Relaxed point defects in MnHf2N4 (Pnnm)

Each is one defect in a periodic cell, named by the atoms that it adds and removes. Nearby atoms may have rearranged, and its site needn't be the most stable one. Unless it was free, the lattice is the bulk crystal's, which may come from another functional.

One N vacancy (Hf32Mn16N63, net moment 51 μB), relaxed in r2SCAN:
111
Lattice="-5.7498 0 6.6749 -11.4996 0 0 -22.9991 -16.7671 0" pbc="T T T"
Hf -30.597 -15.508 0
Hf -24.846 -15.503 0
N -26.713 -14.535 0
N -20.962 -14.532 0
Mn -26.82 -12.583 0
Mn -21.053 -12.595 0
N -24.915 -12.304 0
N -19.133 -12.311 0
N -21.138 -10.648 0
N -15.418 -10.623 0
Hf -24.905 -10 0
Hf -19.12 -10.026 0
N -22.964 -8.397 0
N -17.268 -8.362 0
Hf -21.105 -7.059 0
Hf -15.32 -6.765 0
N -19.213 -6.094 0
N -13.311 -6.123 0
N -15.316 -4.466 0
Mn -13.434 -4.179 0
Mn -7.398 -4.195 0
N -7.816 -2.308 0
N -13.547 -2.23 0
Hf -9.664 -1.258 0
Hf -3.908 -1.243 0
N -5.776 -0.027 0
N -0.01 -0.007 0
N -10.584 -6.081 1.567
Mn -16.263 -4.198 1.645
Hf -33.52 -15.133 1.664
Hf -27.767 -15.135 1.671
N -29.784 -14.516 1.668
N -24.035 -14.51 1.669
N -27.778 -12.849 1.668
N -22.031 -12.82 1.671
Mn -29.682 -12.562 1.67
Mn -23.95 -12.565 1.67
N -23.852 -10.614 1.67
N -18.069 -10.611 1.677
Hf -21.978 -9.729 1.688
Hf -16.218 -9.613 1.663
N -20.133 -8.392 1.659
N -14.351 -8.365 1.658
Hf -18.276 -7.097 1.664
Hf -12.495 -7.114 1.674
N -16.41 -6.152 1.657
N -18.156 -3.922 1.742
N -12.571 -3.906 1.695
N -10.484 -2.29 1.655
N -4.706 -2.251 1.67
Hf -12.508 -1.61 1.675
Hf -6.736 -1.622 1.661
N -8.637 -0.012 1.657
N -2.879 0.002 1.676
Mn -10.711 -4.189 1.903
Hf -30.594 -15.502 3.338
Hf -24.844 -15.502 3.337
N -32.463 -14.535 3.333
N -26.713 -14.535 3.342
Mn -26.812 -12.595 3.333
Mn -21.062 -12.595 3.342
N -30.655 -12.308 3.329
N -24.905 -12.308 3.346
N -26.901 -10.636 3.308
Hf -24.895 -10.004 3.34
Hf -19.145 -10.004 3.335
N -22.981 -8.352 3.328
N -17.232 -8.352 3.346
Hf -21.101 -6.747 3.322
N -19.081 -6.123 3.343
N -13.331 -6.123 3.332
N -15.328 -4.479 3.273
Mn -19.207 -4.159 3.322
N -7.812 -2.226 3.318
Hf -15.417 -1.237 3.346
Hf -9.667 -1.237 3.328
N -11.516 -0.012 3.332
N -5.766 -0.012 3.343
N -21.151 -10.636 3.367
Hf -15.351 -6.747 3.353
N -9.578 -4.479 3.402
Mn -13.457 -4.159 3.353
N -13.562 -2.226 3.357
Mn -16.461 -4.189 4.771
N -12.407 -3.922 4.933
Hf -33.517 -15.135 5.004
Hf -27.77 -15.133 5.011
N -35.533 -14.516 5.007
N -29.785 -14.51 5.006
N -27.78 -12.82 5.004
N -22.028 -12.849 5.006
Mn -29.7 -12.565 5.005
Mn -23.932 -12.562 5.004
N -29.602 -10.614 5.005
N -23.819 -10.611 4.998
Hf -27.728 -9.729 4.987
Hf -21.968 -9.613 5.012
N -25.883 -8.392 5.016
N -20.1 -8.365 5.016
Hf -24.026 -7.097 5.011
Hf -18.245 -7.114 5.001
N -22.159 -6.152 5.018
Mn -10.513 -4.198 5.03
N -18.321 -3.906 4.98
N -16.234 -2.29 5.02
N -10.456 -2.251 5.005
Hf -12.486 -1.622 5.014
Hf -6.758 -1.61 5
N -14.387 -0.012 5.018
N -8.629 0.002 4.999
N -16.334 -6.081 5.108
